Relaxed surfaces of Ti6InGa (Pm-3)

Miller indices refer to the conventional cell with roughly a = 5.1 Å. A slab's termination, or an adsorbate's site, needn't be the most stable one. Unless it was free, the lattice is the bulk crystal's, which may come from another functional.

A (100) slab (3 Ga, 3 In and 18 Ti atoms), relaxed in PBEsol with the first 8 atoms held:
24
Lattice="5.0946 0 0 0 5.0946 0 0 0 28.6862" pbc="T T F"
In 0 0 12.445
Ti 2.547 1.298 12.445
Ti 2.547 3.797 12.445
Ti 0 2.547 13.742
Ti 1.298 0 14.992
Ti 3.797 0 14.992
Ga 2.547 2.547 14.992
Ti 0 2.547 16.242
In 0 0 7.164
Ti 2.547 1.26 7.565
Ti 2.547 3.834 7.565
Ti 0 2.547 8.618
Ti 1.288 0 9.857
Ti 3.807 0 9.857
Ga 2.547 2.547 9.951
Ti 0 2.547 11.165
In 0 0 17.535
Ti 2.547 1.285 17.528
Ti 2.547 3.81 17.528
Ti 0 2.547 18.896
Ti 1.237 0 20.064
Ti 3.858 0 20.064
Ga 2.547 2.547 20.113
Ti 0 2.547 21.262

A (100) slab (6 Ga, 6 In and 36 Ti atoms), relaxed in PBEsol with the first 18 atoms held:
48
Lattice="7.2049 0 0 0 7.2049 0 0 0 29.9839" pbc="T T F"
Ti 1.801 1.801 12.445
Ti 5.404 5.404 12.445
Ga 3.602 0 13.694
Ti 6.287 0.918 13.694
Ti 4.52 2.685 13.694
Ga 0 3.602 13.694
Ti 2.685 4.52 13.694
Ti 0.918 6.287 13.694
Ti 1.801 1.801 14.944
Ti 5.404 5.404 14.944
In 0 0 16.242
Ti 4.486 0.884 16.242
Ti 6.321 2.719 16.242
In 3.602 3.602 16.242
Ti 0.884 4.486 16.242
Ti 2.719 6.321 16.242
Ti 1.801 1.801 17.539
Ti 5.404 5.404 17.539
Ti 1.801 1.801 7.513
Ga 3.582 0.02 8.637
Ga 0.02 3.582 8.637
Ti 6.312 0.923 8.653
Ti 4.496 2.68 8.653
Ti 2.68 4.496 8.653
Ti 0.923 6.312 8.653
Ti 5.404 5.404 9.729
Ti 1.801 1.801 9.855
Ti 4.513 0.869 11.139
Ti 6.294 2.734 11.139
In 3.608 3.608 11.15
Ti 0.869 4.513 11.139
Ti 2.734 6.294 11.139
In 7.199 7.199 11.15
Ga 3.601 0.001 18.734
Ga 0.001 3.601 18.734
Ti 6.313 0.945 18.824
Ti 4.494 2.657 18.824
Ti 2.657 4.494 18.824
Ti 0.945 6.313 18.824
Ti 1.801 1.801 20.095
Ti 5.404 5.404 20.065
Ti 4.516 0.82 21.147
Ti 6.292 2.783 21.147
Ti 0.82 4.516 21.147
Ti 2.783 6.292 21.147
In 0.069 0.069 21.531
In 3.534 3.534 21.531
Ti 5.404 5.404 22.47

A (210) slab (10 Ga, 10 In and 60 Ti atoms), relaxed in PBEsol:
80
Lattice="5.0946 0 0 0 22.7838 0 0 0 26.0919" pbc="T T F"
In 0 22.738 7.224
Ti 0 4.362 8.121
Ti 0 15.723 8.184
Ti 2.547 0.499 8.498
Ga 2.547 3.302 8.548
Ti 2.547 6.026 8.61
Ti 2.547 11.762 8.622
Ga 2.547 14.65 8.556
Ti 2.547 17.374 8.626
Ti 1.33 9.271 8.744
Ti 3.764 9.271 8.744
Ti 1.293 20.599 8.654
Ti 3.802 20.599 8.654
Ti 0 2.213 9.056
Ti 0 13.505 9.071
In 0 6.86 9.472
In 0 18.223 9.504
Ti 0 11.354 10.217
Ti 0 22.778 10.154
Ti 1.288 4.588 10.684
Ti 3.807 4.588 10.684
Ti 2.547 7.452 10.746
Ti 1.289 15.941 10.695
Ti 3.805 15.941 10.695
Ti 2.547 18.816 10.738
Ti 2.547 1.65 10.77
Ti 2.547 13.007 10.781
Ga 2.547 21.658 10.802
Ga 2.547 10.255 10.908
Ti 0 20.504 11.327
Ti 0 9.097 11.361
In 0 2.3 11.887
In 0 13.672 11.912
Ti 0 6.768 12.503
Ti 0 18.168 12.501
Ti 2.547 2.885 13.032
Ga 2.547 5.696 13.046
Ga 2.547 17.088 13.046
Ti 2.547 19.91 13.029
Ti 1.296 22.778 13.006
Ti 3.799 22.778 13.006
Ti 2.547 8.507 13.06
Ti 1.296 11.397 13.086
Ti 3.799 11.397 13.086
Ti 2.547 14.266 13.063
Ti 0 4.623 13.589
Ti 0 16.007 13.591
In 0 9.092 14.205
In 0 20.503 14.18
Ti 0 2.295 14.731
Ti 0 13.671 14.765
Ga 2.547 1.137 15.184
Ti 2.547 3.94 15.346
Ti 2.547 9.742 15.322
Ga 2.547 12.518 15.289
Ti 2.547 21.169 15.311
Ti 1.288 6.804 15.408
Ti 3.807 6.804 15.408
Ti 2.547 15.36 15.354
Ti 1.289 18.234 15.397
Ti 3.805 18.234 15.397
Ti 0 0.038 15.875
Ti 0 11.398 15.938
In 0 4.532 16.62
In 0 15.953 16.588
Ti 0 9.179 17.036
Ti 0 20.67 17.021
Ti 1.33 2.121 17.348
Ti 3.764 2.121 17.348
Ti 1.293 13.577 17.438
Ti 3.802 13.577 17.438
Ti 2.547 5.366 17.482
Ga 2.547 8.09 17.544
Ti 2.547 16.802 17.466
Ga 2.547 19.525 17.536
Ti 2.547 22.414 17.47
Ti 2.547 10.893 17.594
Ti 0 18.452 17.908
Ti 0 7.03 17.971
In 0 11.438 18.867

A (211) slab (5 Ga, 5 In and 30 Ti atoms), relaxed in PBEsol:
40
Lattice="7.2049 0 0 0 8.8241 0 0 0 24.079" pbc="T T F"
Ti 2.65 3.757 7.583
Ti 4.737 8.061 7.556
In 7.148 2.837 7.658
Ti 1.779 0.573 7.918
Ti 5.308 5.075 7.946
Ga 0.035 7.259 8.017
Ti 2.741 6.606 8.425
Ti 4.452 2.291 8.468
Ti 6.32 0.715 9.432
Ti 0.936 5.095 9.387
Ti 1.776 2.245 9.892
Ti 5.408 6.637 9.933
In 3.607 0.01 9.984
Ga 3.596 4.427 9.996
Ti 6.251 3.661 10.384
Ti 0.928 8.091 10.458
Ti 4.537 2.228 11.509
Ti 2.73 6.598 11.558
Ga 0 1.471 12.039
Ti 1.797 3.634 11.993
In 0 5.883 12.039
Ti 5.408 8.131 12.086
Ti 4.475 5.167 12.521
Ti 2.667 0.713 12.57
Ti 6.277 3.675 13.621
Ti 0.954 8.105 13.695
In 3.598 2.931 14.095
Ti 1.797 5.128 14.146
Ga 3.609 7.339 14.083
Ti 5.429 0.696 14.187
Ti 0.885 2.226 14.647
Ti 6.268 6.671 14.692
Ti 2.753 0.65 15.611
Ti 4.464 5.16 15.654
Ga 7.17 4.506 16.062
Ti 1.897 6.69 16.133
Ti 5.426 2.368 16.161
In 0.057 0.105 16.421
Ti 2.468 3.705 16.523
Ti 4.555 8.008 16.496

A (201) slab (10 Ga, 10 In and 60 Ti atoms), relaxed in PBEsol:
80
Lattice="5.0946 0 0 0 22.7838 0 0 0 26.0919" pbc="T T F"
Ga 2.547 1.327 7.597
Ti 2.547 19.243 8.136
Ti 2.547 7.896 8.16
In 0 9.221 8.226
In 0 20.571 8.219
Ti 0 0.699 8.412
Ti 0 12.187 8.511
Ti 1.303 3.514 8.599
Ti 3.791 3.514 8.599
Ti 0 6.369 8.711
Ti 1.227 14.861 8.68
Ti 3.867 14.861 8.68
Ti 0 17.689 8.668
Ti 2.547 21.688 9.046
Ti 2.547 10.315 9.085
Ga 2.547 5.695 9.734
Ga 2.547 17.06 9.723
Ti 2.547 1.115 10.187
Ti 2.547 12.554 10.158
Ti 1.291 19.345 10.642
Ti 3.803 19.345 10.642
Ti 1.29 7.995 10.665
Ti 3.804 7.995 10.665
Ti 0 10.845 10.683
Ti 0 22.183 10.685
In 0 2.277 10.775
Ti 0 5.106 10.783
Ti 0 16.478 10.796
In 0 13.667 10.873
Ti 2.547 3.455 11.423
Ti 2.547 14.84 11.452
Ga 2.547 21.649 11.834
Ga 2.547 10.284 11.857
Ti 2.547 5.673 12.569
Ti 2.547 17.062 12.578
Ti 0 21.103 12.924
Ti 1.311 1.144 13.017
Ti 3.783 1.144 13.017
In 0 6.835 13.046
Ti 0 9.72 12.962
In 0 18.227 13.046
Ti 0 3.951 13.13
Ti 1.311 12.526 13.075
Ti 3.783 12.526 13.075
Ti 0 15.351 13.168
Ti 2.547 7.997 13.523
Ti 2.547 19.392 13.513
Ga 2.547 3.386 14.235
Ga 2.547 14.805 14.258
Ti 2.547 21.614 14.64
Ti 2.547 10.215 14.669
In 0 0.004 15.219
Ti 0 8.565 15.309
In 0 11.394 15.317
Ti 0 19.977 15.296
Ti 0 2.825 15.409
Ti 1.29 5.676 15.427
Ti 3.804 5.676 15.427
Ti 0 14.272 15.407
Ti 1.291 17.109 15.45
Ti 3.803 17.109 15.45
Ti 2.547 1.116 15.934
Ti 2.547 12.555 15.905
Ga 2.547 7.975 16.358
Ga 2.547 19.394 16.369
Ti 2.547 3.355 17.006
Ti 2.547 14.767 17.046
Ti 0 7.301 17.381
Ti 0 18.765 17.423
Ti 1.227 21.594 17.412
Ti 3.867 21.594 17.412
Ti 1.303 10.156 17.493
Ti 3.791 10.156 17.493
Ti 0 1.483 17.581
Ti 0 12.971 17.68
In 0 4.449 17.866
Ti 2.547 5.774 17.932
In 0 15.883 17.873
Ti 2.547 17.212 17.956
Ga 2.547 12.343 18.495

A (111) slab (8 Ga, 8 In and 48 Ti atoms), relaxed in PBEsol:
64
Lattice="7.2049 0 0 0 12.4792 0 0 0 26.4655" pbc="T T F"
Ga 7.179 0.003 7.704
Ti 4.401 0.559 8.195
Ti 1.913 2.091 8.215
Ti 4.507 3.382 8.24
Ti 5.602 8.46 8.247
Ti 0.868 9.801 8.225
Ti 0.722 6.921 8.279
In 0.029 4.181 8.598
In 3.573 10.378 8.672
Ti 6.267 1.632 9.577
Ti 2.691 4.594 9.561
Ti 5.493 6.265 9.553
Ti 2.666 7.854 9.581
Ti 6.239 10.882 9.598
Ti 1.85 12.456 9.589
Ga 3.591 2.05 10.349
Ga 0.007 8.352 10.38
Ti 5.406 4.124 10.936
Ti 0.934 2.651 10.972
Ti 0.881 5.744 10.957
Ti 4.522 8.839 10.991
Ti 1.814 10.364 11.032
Ti 4.449 11.955 11.015
In 3.609 6.229 11.745
In 7.199 0.01 11.763
Ti 2.73 0.494 12.503
Ti 5.399 2.115 12.477
Ti 2.677 3.618 12.484
Ti 6.329 6.747 12.483
Ti 1.809 8.347 12.509
Ti 6.269 9.872 12.501
Ga 7.199 4.166 13.205
Ga 3.608 10.393 13.26
Ti 0.872 1.586 13.962
Ti 4.538 4.687 13.964
Ti 1.793 6.212 13.957
Ti 4.479 7.812 13.983
Ti 0.925 10.942 13.982
Ti 5.409 12.445 13.988
In 3.609 2.07 14.702
In 7.198 8.33 14.72
Ti 1.789 4.196 15.434
Ti 6.359 2.604 15.45
Ti 6.285 5.72 15.474
Ti 2.721 8.815 15.508
Ti 5.402 10.435 15.529
Ti 2.669 11.909 15.494
Ga 0.012 0.03 16.117
Ga 3.595 6.207 16.085
Ti 4.54 0.448 16.888
Ti 1.752 2.104 16.877
Ti 4.568 3.678 16.867
Ti 0.937 6.705 16.885
Ti 5.315 8.294 16.913
Ti 0.911 9.965 16.905
In 0.029 4.181 17.794
In 3.573 10.378 17.867
Ti 2.734 4.758 18.241
Ti 5.206 6.099 18.219
Ti 2.88 7.638 18.187
Ti 6.3 11.177 18.225
Ti 6.407 1.521 18.27
Ti 1.689 12.468 18.25
Ga 3.629 2.077 18.761

A (110) slab (6 Ga, 6 In and 36 Ti atoms), relaxed in PBEsol:
48
Lattice="5.0946 0 0 0 14.4098 0 0 0 25.5073" pbc="T T F"
Ti 1.39 12.803 7.686
Ti 3.705 12.803 7.686
Ti 2.547 2.503 8.417
Ti 2.547 9.725 8.44
Ti 0 0.894 8.479
Ti 0 7.98 8.519
In 0 3.716 8.891
In 0 10.748 9.001
Ga 2.547 7.157 9.244
Ga 2.547 0.033 9.372
Ti 2.547 4.494 10.066
Ti 0 6.283 10.116
Ti 2.547 11.724 10.071
Ti 0 13.46 10.054
Ti 1.291 1.864 10.894
Ti 3.803 1.864 10.894
Ti 1.289 9.011 10.898
Ti 3.806 9.011 10.898
Ti 0 4.496 11.809
Ti 2.547 6.212 11.868
Ti 0 11.65 11.885
Ti 2.547 13.465 11.93
In 0 0 12.754
Ga 2.547 3.615 12.752
In 0 7.205 12.754
Ga 2.547 10.795 12.755
Ti 2.547 0.945 13.577
Ti 0 2.76 13.622
Ti 2.547 8.197 13.639
Ti 0 9.914 13.698
Ti 1.289 5.399 14.609
Ti 3.806 5.399 14.609
Ti 1.291 12.546 14.614
Ti 3.803 12.546 14.614
Ti 2.547 2.686 15.437
Ti 0 8.127 15.391
Ti 2.547 9.916 15.442
Ti 0 0.95 15.453
Ga 2.547 14.377 16.135
Ga 2.547 7.253 16.263
In 0 3.662 16.507
In 0 10.694 16.616
Ti 0 6.43 16.989
Ti 0 13.516 17.028
Ti 2.547 4.685 17.067
Ti 2.547 11.907 17.091
Ti 1.39 1.606 17.822
Ti 3.705 1.606 17.822

A (321) slab (8 Ga, 8 In and 48 Ti atoms), relaxed in PBEsol:
64
Lattice="8.8241 0 0 2.9414 11.0056 0 0 0 24.9504" pbc="T T F"
Ti 3.417 8.697 7.564
In 5.802 10.287 7.564
Ti 5.39 5.87 7.702
Ti 8.161 1.658 7.839
Ti 9.479 7.621 7.943
Ga 10.093 10.208 7.878
Ti 5.11 1.067 8.098
Ti 3.851 3.662 8.137
Ti 2.311 1.85 8.844
Ti 9.429 4.465 8.755
In 2.899 6.224 8.895
Ti 6.595 3.518 8.997
Ti 7.956 9.019 9.092
Ga 7.433 6.289 9.197
Ti 5.094 8.057 9.401
Ti 3.637 10.795 9.423
Ti 11.031 8.785 10.045
Ti 6.628 0.65 10.083
Ti 5.189 5.146 10.376
Ti 6.649 10.678 10.353
Ga 4.459 2.382 10.454
In 8.821 2.361 10.464
Ti 2.235 4.102 10.774
Ti 9.57 6.784 10.757
Ti 6.583 7.662 11.442
Ti 8.093 4.905 11.474
Ti 2.244 1.16 11.754
Ti 3.631 6.712 11.798
In 8.832 9.417 11.78
Ga 4.422 9.451 11.785
Ti 8.118 0.175 12.166
Ti 6.579 2.922 12.161
Ti 5.186 1.009 12.789
Ti 3.647 3.756 12.785
Ti 9.521 2.77 13.196
In 5.875 5.52 13.17
Ga 10.285 5.485 13.165
Ti 2.252 8.225 13.153
Ti 8.124 7.274 13.509
Ti 6.614 10.032 13.477
Ti 5.136 8.152 14.194
Ti 3.648 10.835 14.176
Ga 7.306 1.549 14.497
In 2.944 1.569 14.486
Ti 8.058 4.258 14.598
Ti 9.518 9.79 14.574
Ti 5.137 3.281 14.868
Ti 3.676 6.152 14.905
Ti 2.246 4.141 15.528
Ti 9.613 6.88 15.55
Ga 7.274 8.647 15.754
Ti 6.751 5.917 15.859
Ti 5.17 0.413 15.953
Ti 0.63 2.081 16.107
In 2.984 8.712 16.055
Ti 5.278 10.471 16.195
Ti 7.914 0.269 16.814
Ti 6.655 2.864 16.853
Ti 5.227 7.315 17.007
Ti 3.605 2.273 17.111
Ga 4.614 4.728 17.072
Ti 9.316 9.066 17.248
In 8.905 4.65 17.387
Ti 2.466 6.239 17.387

A (221) slab (12 Ga, 12 In and 72 Ti atoms), relaxed in PBEsol:
96
Lattice="11.3919 0 0 -4.5568 13.6703 0 0 0 24.9212" pbc="T T F"
Ga 1.16 0.359 7.631
Ti 5.742 12.555 7.556
Ti 3.293 2.124 7.661
Ti 7.793 0.563 7.991
In 2.32 4.767 8.032
Ti 5.369 7.748 8.083
In 0.088 11.356 8.052
Ti -2.882 11.347 8.329
Ti 3.017 11.271 8.331
Ti 5.081 4.332 8.376
Ti -0.501 4.379 8.358
Ti 10.166 1.497 8.679
Ti 7.906 8.52 8.747
Ti 8.068 3.495 9.04
Ti 1.177 7.275 9.031
Ti 3.42 0.143 9.064
Ga 5.645 1.831 9.12
Ti 5.738 10.452 9.126
Ga 3.403 8.826 9.277
Ti 1.094 2.349 9.477
Ti -1.265 9.257 9.548
In 6.897 6.041 9.701
Ti -1.63 6.027 9.883
Ti 4.003 6.16 9.91
Ti -4.052 12.878 9.983
Ti 1.708 12.86 9.966
In 4.546 12.895 10.037
Ti 3.457 3.074 10.24
Ti 1.161 9.969 10.363
Ti 1.079 5.165 10.637
Ti 7.892 1.675 10.712
Ti 5.732 8.513 10.73
Ti -1.167 11.917 10.691
Ga 10.23 3.389 10.75
Ga 7.937 10.291 10.836
Ti 5.742 3.786 11.103
Ti 3.403 10.657 11.284
Ti 8.518 7.613 11.532
Ti 5.134 0.714 11.629
In 2.284 0.753 11.608
Ti 2.823 7.605 11.579
In -0.019 7.662 11.579
Ti 10.823 0.813 11.676
Ti 8.033 4.587 11.94
Ti 5.728 11.396 12.153
Ti 1.16 3.253 12.345
Ga 3.429 4.937 12.392
Ti 5.759 6.546 12.432
Ti -1.202 10.163 12.49
Ga 1.128 11.771 12.529
Ti 3.397 13.455 12.576
Ti -1.171 5.312 12.768
Ti -3.476 12.122 12.981
Ti 9.682 2.225 13.245
Ti 3.979 2.324 13.292
In 6.829 2.285 13.314
In 4.576 9.046 13.343
Ti 1.734 9.103 13.342
Ti 7.431 9.095 13.389
Ti 1.153 6.051 13.637
Ti -1.185 12.922 13.818
Ga 8.012 6.417 14.085
Ti 1.222 1.363 14.209
Ti 5.723 4.791 14.23
Ti -1.175 8.195 14.191
Ga 5.719 13.32 14.171
Ti 3.478 11.543 14.284
Ti 3.396 6.739 14.558
Ti 1.1 13.634 14.682
In 0.011 3.813 14.884
Ti 8.609 3.83 14.938
Ti 2.849 3.848 14.956
Ti 0.554 10.548 15.011
Ti 6.187 10.681 15.038
In -2.34 10.668 15.22
Ti 8.02 0.688 15.444
Ti 5.822 7.451 15.373
Ga 1.153 7.882 15.644
Ga 3.468 1.207 15.801
Ti -1.181 6.256 15.795
Ti 5.694 2.895 15.857
Ti 3.38 9.433 15.89
Ti -3.511 13.213 15.881
Ti 10.339 1.54 16.242
Ti 8.043 8.188 16.174
Ti -0.525 12.376 16.545
Ti 1.54 5.437 16.59
Ti 7.439 5.361 16.593
Ti 5.058 12.329 16.563
Ti -0.812 8.96 16.839
Ti 1.321 2.475 16.93
In 4.469 5.352 16.869
In 2.237 11.941 16.89
Ti 5.82 0.914 17.26
Ga 7.954 2.679 17.29
Ti -1.186 4.153 17.365

A (312) slab (8 Ga, 8 In and 48 Ti atoms), relaxed in PBEsol with the first 24 atoms held:
64
Lattice="8.8241 0 0 -2.9414 11.0056 0 0 0 25.5799" pbc="T T F"
Ti 3.663 2.18 11.422
Ti -0.722 10.42 11.435
Ti 8.103 0.408 11.743
Ti 6.604 5.881 11.769
Ga 1.471 8.647 11.756
In 5.883 8.647 11.756
Ti 2.22 4.109 12.09
Ti 3.663 6.875 12.077
Ti -0.722 3.345 12.796
Ti 0.722 6.111 12.784
Ga 1.471 1.572 13.118
In 5.883 1.572 13.118
Ti 5.161 4.338 13.105
Ti 3.663 9.812 13.13
Ti 0.722 10.805 13.439
Ti -0.722 8.039 13.452
Ti -2.22 10.041 14.145
Ti 5.161 7.275 14.158
Ti 3.663 2.737 14.492
Ga -1.471 5.503 14.479
In 2.941 5.503 14.479
Ti 2.22 8.269 14.466
Ti 8.103 0.964 14.813
Ti 0.722 3.73 14.8
In 2.797 7.816 7.504
Ti 5.054 9.496 7.612
Ti 3.768 5.15 7.886
Ga -1.539 7.837 7.913
Ti 2.371 10.582 7.897
Ti 0.546 6.057 8.044
Ti -0.694 3.185 8.191
Ti 5.155 2.621 8.744
Ti 6.612 5.214 8.716
In 2.889 0.808 8.805
Ga 7.372 0.748 9.097
Ti 2.284 3.609 9.115
Ti 0.712 9.01 9.093
Ti 5.094 7.183 9.359
Ti -2.217 10.009 9.411
Ti 2.252 6.443 10.011
Ti 3.646 9.254 9.983
Ti 0.77 1.955 10.396
In 0.008 4.708 10.42
Ga 4.442 4.693 10.445
Ti -0.662 7.454 10.417
Ti 5.138 0.225 10.657
Ti 6.666 2.907 10.695
Ti 5.132 0.18 15.506
Ti 6.7 3.004 15.49
Ti 2.23 1.188 15.797
Ti 0.723 6.612 15.818
Ga 4.418 9.444 15.759
In -0.055 9.377 15.926
Ti 5.196 4.947 16.122
Ti 6.655 7.505 16.153
Ti 3.785 6.966 16.725
Ti 2.354 4.118 16.851
Ga 4.539 2.472 17.039
Ti -0.835 4.993 17.016
Ti -2.379 10.612 16.996
Ti 2.308 9.049 17.342
Ti 6.607 0.667 17.417
In 0.138 2.339 17.374
Ti 3.729 0.195 17.849
